Relaxed structures: P63/mmc Ti3AlC2(0001) on C2/c Y2MoO6(010)

10 cells of Ti3AlC2(0001) on 1 of Y2MoO6(010), with [1-100] along [001]; the film is strained by +1.5% and −0.1% in the plane and −0.3% along its normal. The learned potential PET-MAD placed the film on the substrate, for up to three pairs of terminations. DFT then relaxed up to 6 Å on each side of the interface, with the rest of the substrate held and the rest of the film rigid, and the same atoms of each slab alone.

The interface (20 Al, 40 C, 16 Mo, 96 O, 60 Ti and 32 Y atoms), relaxed in r2SCAN+rVV10:
264
Lattice="5.3349 0 0 0.2295 15.4876 0 0 0 53.76" pbc="T T F"
O 4.602 1.832 7.305
O 2.706 6.643 7.422
O 0.609 14.278 7.429
O 5.028 9.293 7.48
O 4.788 4.743 7.561
O 3.155 11.379 7.67
Y 0.664 2.935 8.271
Y 4.351 0.043 8.365
Mo 3.601 5.619 8.542
Y 1.6 12.899 8.546
Mo 4.153 10.276 8.639
Y 1.2 7.891 8.719
O 2.533 4.261 9.107
O 2.761 9.375 9.436
O 5.278 11.563 9.351
O 4.951 6.499 9.48
O 2.963 14.338 9.567
O 0.271 1.272 9.76
O 2.461 6.679 10.072
O 5.337 9.118 10.078
O 2.972 1.607 10.19
O 5.512 13.968 10.241
O 5.309 3.725 10.285
O 2.746 11.96 10.433
Mo 4.069 13.094 10.995
Y 1.433 0.011 11.122
Mo 4.267 2.417 11.077
Y 1.59 5.123 11.359
Y 4.075 7.745 11.404
Y 1.263 10.387 11.376
O 3.381 3.644 12.047
O 4.848 11.877 12.051
O 3.409 14.244 12.191
O 4.901 1.254 12.28
O 0.148 6.322 12.399
O 2.721 9.179 12.409
O 2.831 6.325 12.821
O 5.401 9.163 12.821
O 2.194 1.238 12.962
O 0.703 14.25 12.962
O 0.738 3.647 13.179
O 2.159 11.84 13.179
Y 1.448 7.744 13.803
Y 4.282 5.131 13.895
Y 3.95 10.356 13.895
Y 4.001 0 14.104
Mo 1.553 2.388 14.174
Mo 1.344 13.099 14.174
O 2.78 3.549 14.869
O 5.452 11.939 14.869
O 0.153 1.635 15.041
O 2.744 13.852 15.041
O 5.384 6.614 15.213
O 2.848 8.874 15.213
O 2.733 1.13 15.518
O 5.499 14.358 15.518
O 2.629 6.108 15.69
O 0.268 9.379 15.69
O 5.337 4.195 15.863
O 2.895 11.293 15.863
Mo 1.23 5.355 16.557
Y 4.116 7.744 16.627
Mo 1.668 10.132 16.557
Y 3.835 2.612 16.836
Y 4.397 12.875 16.836
Y 1.334 0 16.929
O 2.045 4.096 17.552
O 0.852 11.391 17.552
O 0.588 6.506 17.769
O 2.309 8.982 17.769
O 5.286 1.419 17.91
O 2.946 14.069 17.91
O 2.619 1.419 18.312
O 0.278 14.069 18.312
O 3.255 6.506 18.453
O 4.976 8.982 18.453
O 4.712 4.096 18.669
O 3.52 11.391 18.669
Y 4.001 0 19.293
Y 1.167 2.612 19.385
Y 1.73 12.875 19.385
Y 1.448 7.744 19.595
Mo 3.897 5.355 19.665
Mo 4.335 10.132 19.665
O 2.67 4.195 20.359
O 0.227 11.293 20.359
O 5.296 6.108 20.531
O 2.936 9.379 20.531
O 0.066 1.13 20.704
O 2.832 14.358 20.704
O 2.717 6.614 21.008
O 0.18 8.874 21.008
O 2.821 1.635 21.18
O 5.411 13.852 21.18
O 0.113 3.549 21.353
O 2.785 11.939 21.353
Mo 4.22 2.388 22.047
Mo 4.012 13.099 22.047
Y 1.334 0 22.117
Y 1.615 5.131 22.326
Y 1.282 10.356 22.326
Y 4.116 7.744 22.419
O 3.405 3.647 23.042
O 4.827 11.84 23.042
O 4.862 1.238 23.259
O 3.37 14.25 23.259
O 2.719 9.11 23.434
O 0.202 6.413 23.544
O 2.86 6.343 23.766
O 5.402 9.186 23.859
O 2.2 1.198 23.966
O 0.782 14.215 24.027
O 0.772 3.774 24.132
O 2.105 11.766 24.066
Y 4.258 5.016 24.673
Y 1.545 7.789 24.791
Y 3.924 10.478 24.758
Y 4.357 15.486 24.974
Mo 1.768 2.541 25.079
Mo 1.401 12.978 25.24
O 5.301 11.914 25.833
O 2.804 14.071 26.013
O 2.54 3.94 26.243
O 0.475 1.819 26.288
O 3.187 8.993 26.32
O 3.099 1.352 26.401
O 0.217 14.438 26.581
O 5.107 5.26 26.701
O 2.292 6.516 26.665
O 2.406 11.607 26.684
O 0.522 8.867 26.86
Y 1.612 0.116 27.407
Y 4.201 3.017 27.411
Y 4.176 7.304 27.408
Mo 1.871 9.932 27.406
Y 4.191 12.905 27.502
Mo 1.498 5.203 27.821
O 3.325 4.911 28.923
O 0.561 3.484 28.951
O 0.489 6.663 28.985
O 3.302 14.422 28.975
O 3.256 1.95 29.111
O 3.442 11.358 29.065
O 0.588 12.863 29.068
Ti 2.339 3.454 30.244
Ti 5.01 5.036 30.201
Ti 2.312 6.457 30.154
Ti 2.555 9.814 30.157
Ti 2.401 12.828 30.249
Ti 2.44 0.434 30.328
Ti 5.011 2.019 30.301
Ti 5.19 8.045 30.291
Ti 5.098 11.34 30.252
Ti 5.17 14.307 30.295
C 4.178 6.593 31.34
C 1.567 8.148 31.298
C 4.268 9.694 31.302
C 1.6 11.261 31.339
C 4.12 0.424 31.402
C 1.466 1.956 31.397
C 4.143 3.496 31.39
C 1.49 5.045 31.353
C 4.27 12.817 31.392
C 1.623 14.362 31.38
Ti 0.557 0.419 32.635
Ti 0.597 3.525 32.64
Ti 3.29 5.065 32.622
Ti 0.642 6.59 32.644
Ti 3.327 8.145 32.583
Ti 0.697 9.705 32.589
Ti 3.373 11.249 32.635
Ti 3.233 1.981 32.656
Ti 0.733 12.797 32.652
Ti 3.409 14.342 32.659
C 2.327 0.411 33.94
C 5.019 1.96 33.943
C 2.369 3.515 33.935
C 5.057 5.062 33.92
C 2.416 6.609 33.908
C 5.11 8.155 33.913
C 2.468 9.695 33.91
C 5.154 11.246 33.919
C 2.506 12.797 33.927
C 5.199 14.35 33.937
Ti 4.103 0.415 34.994
Ti 1.459 1.964 34.994
Ti 4.149 3.513 34.994
Ti 1.505 5.062 34.994
Ti 4.195 6.61 34.994
Ti 1.551 8.159 34.994
Ti 4.241 9.708 34.994
Ti 1.596 11.257 34.994
Ti 4.287 12.806 34.994
Ti 1.642 14.354 34.994
Al 0.553 0.415 37.272
Al 3.243 1.963 37.272
Al 0.599 3.512 37.272
Al 3.289 5.061 37.272
Al 0.645 6.61 37.272
Al 3.335 8.159 37.272
Al 0.691 9.707 37.272
Al 3.381 11.256 37.272
Al 0.736 12.805 37.272
Al 3.427 14.354 37.272
Ti 4.109 0.409 39.549
Ti 1.465 1.958 39.549
Ti 4.155 3.507 39.549
Ti 1.51 5.055 39.549
Ti 4.201 6.604 39.549
Ti 1.556 8.153 39.549
Ti 4.247 9.702 39.549
Ti 1.602 11.25 39.549
Ti 4.293 12.799 39.549
Ti 1.648 14.348 39.549
C 2.33 0.407 40.62
C 5.02 1.956 40.62
C 2.376 3.505 40.62
C 5.066 5.054 40.62
C 2.422 6.602 40.62
C 5.112 8.151 40.62
C 2.468 9.7 40.62
C 5.158 11.249 40.62
C 2.514 12.797 40.62
C 5.204 14.346 40.62
Ti 0.55 0.408 41.905
Ti 3.24 1.957 41.905
Ti 0.596 3.506 41.905
Ti 3.286 5.055 41.905
Ti 0.642 6.603 41.905
Ti 3.332 8.152 41.905
Ti 0.688 9.701 41.905
Ti 3.378 11.25 41.905
Ti 0.734 12.799 41.905
Ti 3.424 14.347 41.905
C 4.107 0.406 43.183
C 1.462 1.955 43.183
C 4.153 3.504 43.183
C 1.508 5.053 43.183
C 4.199 6.602 43.183
C 1.554 8.15 43.183
C 4.245 9.699 43.183
C 1.6 11.248 43.183
C 4.29 12.797 43.183
C 1.646 14.345 43.183
Ti 2.328 0.406 44.261
Ti 5.018 1.954 44.261
Ti 2.374 3.503 44.261
Ti 5.064 5.052 44.261
Ti 2.419 6.601 44.261
Ti 5.11 8.149 44.261
Ti 2.465 9.698 44.261
Ti 5.156 11.247 44.261
Ti 2.511 12.796 44.261
Ti 5.202 14.345 44.261
Al 0.554 0.395 46.494
Al 3.244 1.943 46.494
Al 0.6 3.492 46.494
Al 3.29 5.041 46.494
Al 0.646 6.59 46.494
Al 3.336 8.138 46.494
Al 0.692 9.687 46.494
Al 3.382 11.236 46.494
Al 0.737 12.785 46.494
Al 3.428 14.334 46.494

The strained slab of P63/mmc Ti3AlC2(0001) alone (20 Al, 40 C and 60 Ti atoms), relaxed in r2SCAN+rVV10:
120
Lattice="5.3349 0 0 0.2295 15.4876 0 0 0 30.24" pbc="T T F"
Ti 2.371 0.397 7.031
Ti 5.061 1.946 7.031
Ti 2.417 3.494 7.031
Ti 5.107 5.043 7.031
Ti 2.463 6.592 7.031
Ti 5.153 8.141 7.031
Ti 2.509 9.69 7.031
Ti 5.199 11.238 7.031
Ti 2.554 12.787 7.031
Ti 5.245 14.336 7.031
C 4.149 0.401 8.036
C 1.505 1.95 8.036
C 4.195 3.499 8.036
C 1.551 5.048 8.036
C 4.241 6.596 8.036
C 1.597 8.145 8.036
C 4.287 9.694 8.036
C 1.643 11.243 8.036
C 4.333 12.791 8.036
C 1.689 14.34 8.036
Ti 0.593 0.4 9.365
Ti 3.284 1.949 9.365
Ti 0.639 3.498 9.365
Ti 3.329 5.047 9.365
Ti 0.685 6.596 9.365
Ti 3.375 8.144 9.365
Ti 0.731 9.693 9.365
Ti 3.421 11.242 9.365
Ti 0.777 12.79 9.365
Ti 3.467 14.339 9.365
C 2.371 0.4 10.639
C 5.062 1.949 10.639
C 2.417 3.497 10.639
C 5.108 5.046 10.639
C 2.463 6.595 10.639
C 5.154 8.144 10.639
C 2.509 9.692 10.639
C 5.199 11.241 10.639
C 2.555 12.79 10.639
C 5.245 14.339 10.639
Ti 4.149 0.403 11.705
Ti 1.505 1.952 11.705
Ti 4.195 3.501 11.705
Ti 1.55 5.05 11.705
Ti 4.241 6.598 11.705
Ti 1.596 8.147 11.705
Ti 4.287 9.696 11.705
Ti 1.642 11.245 11.705
Ti 4.333 12.793 11.705
Ti 1.688 14.342 11.705
Al 0.599 0.403 13.982
Al 3.289 1.951 13.982
Al 0.645 3.5 13.982
Al 3.335 5.049 13.982
Al 0.691 6.598 13.982
Al 3.381 8.146 13.982
Al 0.736 9.695 13.982
Al 3.427 11.244 13.982
Al 0.782 12.793 13.982
Al 3.473 14.341 13.982
Ti 4.155 0.397 16.259
Ti 1.51 1.946 16.259
Ti 4.201 3.494 16.259
Ti 1.556 5.043 16.259
Ti 4.247 6.592 16.259
Ti 1.602 8.141 16.259
Ti 4.293 9.69 16.259
Ti 1.648 11.238 16.259
Ti 4.338 12.787 16.259
Ti 1.694 14.336 16.259
C 2.376 0.395 17.33
C 5.066 1.944 17.33
C 2.422 3.493 17.33
C 5.112 5.041 17.33
C 2.468 6.59 17.33
C 5.158 8.139 17.33
C 2.513 9.688 17.33
C 5.204 11.236 17.33
C 2.559 12.785 17.33
C 5.25 14.334 17.33
Ti 0.596 0.396 18.615
Ti 3.286 1.945 18.615
Ti 0.642 3.494 18.615
Ti 3.332 5.042 18.615
Ti 0.688 6.591 18.615
Ti 3.378 8.14 18.615
Ti 0.734 9.689 18.615
Ti 3.424 11.238 18.615
Ti 0.779 12.786 18.615
Ti 3.47 14.335 18.615
C 4.153 0.394 19.894
C 1.508 1.943 19.894
C 4.199 3.492 19.894
C 1.554 5.041 19.894
C 4.245 6.589 19.894
C 1.6 8.138 19.894
C 4.29 9.687 19.894
C 1.646 11.236 19.894
C 4.336 12.784 19.894
C 1.692 14.333 19.894
Ti 2.373 0.393 20.972
Ti 5.064 1.942 20.972
Ti 2.419 3.491 20.972
Ti 5.11 5.04 20.972
Ti 2.465 6.589 20.972
Ti 5.156 8.137 20.972
Ti 2.511 9.686 20.972
Ti 5.202 11.235 20.972
Ti 2.557 12.784 20.972
Ti 5.247 14.332 20.972
Al 0.6 0.382 23.204
Al 3.29 1.931 23.204
Al 0.646 3.48 23.204
Al 3.336 5.029 23.204
Al 0.691 6.577 23.204
Al 3.382 8.126 23.204
Al 0.737 9.675 23.204
Al 3.428 11.224 23.204
Al 0.783 12.773 23.204
Al 3.474 14.321 23.204

The interface (20 Al, 40 C, 16 Mo, 96 O, 60 Ti and 32 Y atoms), relaxed in r2SCAN+rVV10:
264
Lattice="5.3349 0 0 0.2295 15.4876 0 0 0 53.76" pbc="T T F"
O 2.655 1.366 7.349
O 3.098 6.318 7.354
O 5.146 9.162 7.353
O 0.233 14.112 7.351
O 5.03 4.219 7.578
O 3.21 11.257 7.582
Y 4.002 -0.001 8.259
Y 1.408 2.579 8.395
Y 1.492 12.906 8.396
Mo 3.98 5.308 8.486
Mo 4.264 10.169 8.485
Y 1.456 7.74 8.628
O 2.839 4.1 9.257
O 5.406 11.378 9.253
O 5.296 6.224 9.371
O 2.955 9.25 9.376
O 0.094 1.167 9.499
O 2.806 14.321 9.501
O 2.697 6.583 9.97
O 0.216 8.896 9.971
O 2.828 1.614 10.157
O 5.408 13.868 10.157
O 0.17 3.559 10.32
O 2.731 11.927 10.318
Y 1.333 0 11.01
Mo 4.236 2.438 10.964
Mo 3.996 13.052 10.966
Y 1.63 5.154 11.261
Y 4.116 7.745 11.312
Y 1.266 10.335 11.261
O 3.411 3.648 11.982
O 4.821 11.84 11.982
O 4.881 1.24 12.119
O 3.35 14.248 12.121
O 0.159 6.322 12.318
O 2.737 9.167 12.319
O 2.831 6.325 12.739
O 5.401 9.163 12.739
O 2.194 1.238 12.88
O 0.703 14.25 12.88
O 0.738 3.647 13.096
O 2.159 11.84 13.096
Y 1.448 7.744 13.72
Y 4.282 5.131 13.812
Y 3.95 10.356 13.812
Y 4.001 0 14.022
Mo 1.553 2.388 14.091
Mo 1.344 13.099 14.091
O 2.78 3.549 14.786
O 5.452 11.939 14.786
O 0.153 1.635 14.958
O 2.744 13.852 14.958
O 5.384 6.614 15.131
O 2.848 8.874 15.131
O 2.733 1.13 15.435
O 5.499 14.358 15.435
O 2.629 6.108 15.607
O 0.268 9.379 15.607
O 5.337 4.195 15.78
O 2.895 11.293 15.78
Mo 1.23 5.355 16.474
Y 4.116 7.744 16.544
Mo 1.668 10.132 16.474
Y 1.334 0 16.846
Y 3.835 2.612 16.753
Y 4.397 12.875 16.753
O 2.045 4.096 17.469
O 0.852 11.391 17.469
O 0.588 6.506 17.686
O 2.309 8.982 17.686
O 5.286 1.419 17.827
O 2.946 14.069 17.827
O 2.619 1.419 18.229
O 0.278 14.069 18.229
O 3.255 6.506 18.37
O 4.976 8.982 18.37
O 4.712 4.096 18.587
O 3.52 11.391 18.587
Y 4.001 0 19.21
Y 1.167 2.612 19.303
Y 1.73 12.875 19.303
Y 1.448 7.744 19.512
Mo 3.897 5.355 19.582
Mo 4.335 10.132 19.582
O 2.67 4.195 20.276
O 0.227 11.293 20.276
O 5.296 6.108 20.449
O 2.936 9.379 20.449
O 0.066 1.13 20.621
O 2.832 14.358 20.621
O 2.717 6.614 20.925
O 0.18 8.874 20.925
O 2.821 1.635 21.098
O 5.411 13.852 21.098
O 0.113 3.549 21.27
O 2.785 11.939 21.27
Y 1.334 0 22.034
Mo 4.22 2.388 21.964
Mo 4.012 13.099 21.964
Y 1.615 5.131 22.244
Y 1.282 10.356 22.244
Y 4.116 7.744 22.336
O 3.405 3.647 22.96
O 4.827 11.84 22.96
O 4.862 1.238 23.177
O 3.37 14.25 23.177
O 2.709 9.112 23.325
O 0.195 6.381 23.43
O 2.861 6.337 23.694
O 5.395 9.169 23.761
O 0.686 14.236 23.926
O 2.203 1.172 23.965
O 0.892 3.835 24.145
O 2.098 11.755 24.087
Y 4.275 5.002 24.529
Y 1.527 7.787 24.735
Y 3.9 10.373 24.728
Y 4.034 0.06 24.918
Mo 1.717 2.52 25.066
Mo 1.217 12.982 25.107
O 5.248 11.853 25.823
O 2.63 13.927 25.965
O 0.299 1.689 26.111
O 3.112 8.799 26.112
O 2.966 1.251 26.473
O 5.348 14.33 26.466
O 4.889 5.122 26.626
O 2.12 6.369 26.579
O 2.045 3.674 26.758
O 0.522 8.708 26.751
O 2.532 11.261 26.779
Y 1.371 0.051 27.329
Y 4.079 2.98 27.281
Y 4.081 7.187 27.343
Y 4.016 12.893 27.422
Mo 1.913 9.704 27.512
Mo 1.3 5.177 27.815
O 2.924 8.456 28.855
O 3.07 14.559 28.935
O 0.243 3.725 29.002
O 3.128 5.392 28.952
O 0.322 6.797 28.968
O 0.428 9.959 29.037
O 0.282 0.734 29.096
Ti 2.029 3.867 30.175
Ti 4.672 5.319 30.243
Ti 2.07 6.808 30.17
Ti 4.878 8.443 30.249
Ti 2.134 9.901 30.218
Ti 4.97 11.433 30.246
Ti 4.854 14.705 30.235
Ti 1.994 0.619 30.317
Ti 4.855 2.249 30.273
Ti 2.292 13.134 30.271
C 1.207 5.321 31.345
C 3.893 6.892 31.342
C 3.982 9.966 31.323
C 1.338 11.524 31.328
C 4.015 13.071 31.33
C 3.828 0.69 31.359
C 1.188 2.239 31.376
C 3.856 3.781 31.36
C 1.262 8.408 31.359
C 1.359 14.615 31.363
Ti 2.962 2.255 32.597
Ti 0.312 3.796 32.629
Ti 3.005 5.333 32.619
Ti 0.351 6.872 32.618
Ti 3.043 8.401 32.599
Ti 0.415 9.967 32.642
Ti 3.111 11.517 32.602
Ti 0.453 13.065 32.612
Ti 0.263 0.68 32.653
Ti 3.154 14.616 32.651
C 2.052 0.682 33.926
C 4.735 2.233 33.924
C 2.09 3.782 33.912
C 4.777 5.331 33.914
C 2.132 6.875 33.912
C 4.829 8.42 33.918
C 2.191 9.97 33.91
C 4.879 11.517 33.908
C 2.234 13.065 33.915
C 4.925 14.617 33.916
Ti 3.827 0.683 34.986
Ti 1.183 2.232 34.986
Ti 3.873 3.781 34.986
Ti 1.229 5.33 34.986
Ti 3.919 6.878 34.986
Ti 1.274 8.427 34.986
Ti 3.965 9.976 34.986
Ti 1.32 11.525 34.986
Ti 4.011 13.073 34.986
Ti 1.366 14.622 34.986
Al 0.277 0.683 37.263
Al 2.967 2.231 37.263
Al 0.323 3.78 37.263
Al 3.013 5.329 37.263
Al 0.369 6.878 37.263
Al 3.059 8.426 37.263
Al 0.414 9.975 37.263
Al 3.105 11.524 37.263
Al 0.46 13.073 37.263
Al 3.151 14.621 37.263
Ti 3.833 0.677 39.54
Ti 1.188 2.226 39.54
Ti 3.879 3.774 39.54
Ti 1.234 5.323 39.54
Ti 3.925 6.872 39.54
Ti 1.28 8.421 39.54
Ti 3.971 9.97 39.54
Ti 1.326 11.518 39.54
Ti 4.017 13.067 39.54
Ti 1.372 14.616 39.54
C 2.054 0.675 40.611
C 4.744 2.224 40.611
C 2.1 3.773 40.611
C 4.79 5.321 40.611
C 2.146 6.87 40.611
C 4.836 8.419 40.611
C 2.192 9.968 40.611
C 4.882 11.517 40.611
C 2.237 13.065 40.611
C 4.928 14.614 40.611
Ti 0.274 0.676 41.896
Ti 2.964 2.225 41.896
Ti 0.32 3.774 41.896
Ti 3.01 5.323 41.896
Ti 0.366 6.871 41.896
Ti 3.056 8.42 41.896
Ti 0.412 9.969 41.896
Ti 3.102 11.518 41.896
Ti 0.458 13.066 41.896
Ti 3.148 14.615 41.896
C 3.831 0.674 43.174
C 1.186 2.223 43.174
C 3.877 3.772 43.174
C 1.232 5.321 43.174
C 3.923 6.87 43.174
C 1.278 8.418 43.174
C 3.968 9.967 43.174
C 1.324 11.516 43.174
C 4.014 13.065 43.174
C 1.37 14.613 43.174
Ti 2.051 0.674 44.252
Ti 4.742 2.222 44.252
Ti 2.097 3.771 44.252
Ti 4.788 5.32 44.252
Ti 2.143 6.869 44.252
Ti 4.834 8.417 44.252
Ti 2.189 9.966 44.252
Ti 4.879 11.515 44.252
Ti 2.235 13.064 44.252
Ti 4.925 14.612 44.252
Al 0.278 0.662 46.485
Al 2.968 2.211 46.485
Al 0.324 3.76 46.485
Al 3.014 5.309 46.485
Al 0.37 6.858 46.485
Al 3.06 8.406 46.485
Al 0.415 9.955 46.485
Al 3.106 11.504 46.485
Al 0.461 13.053 46.485
Al 3.152 14.601 46.485
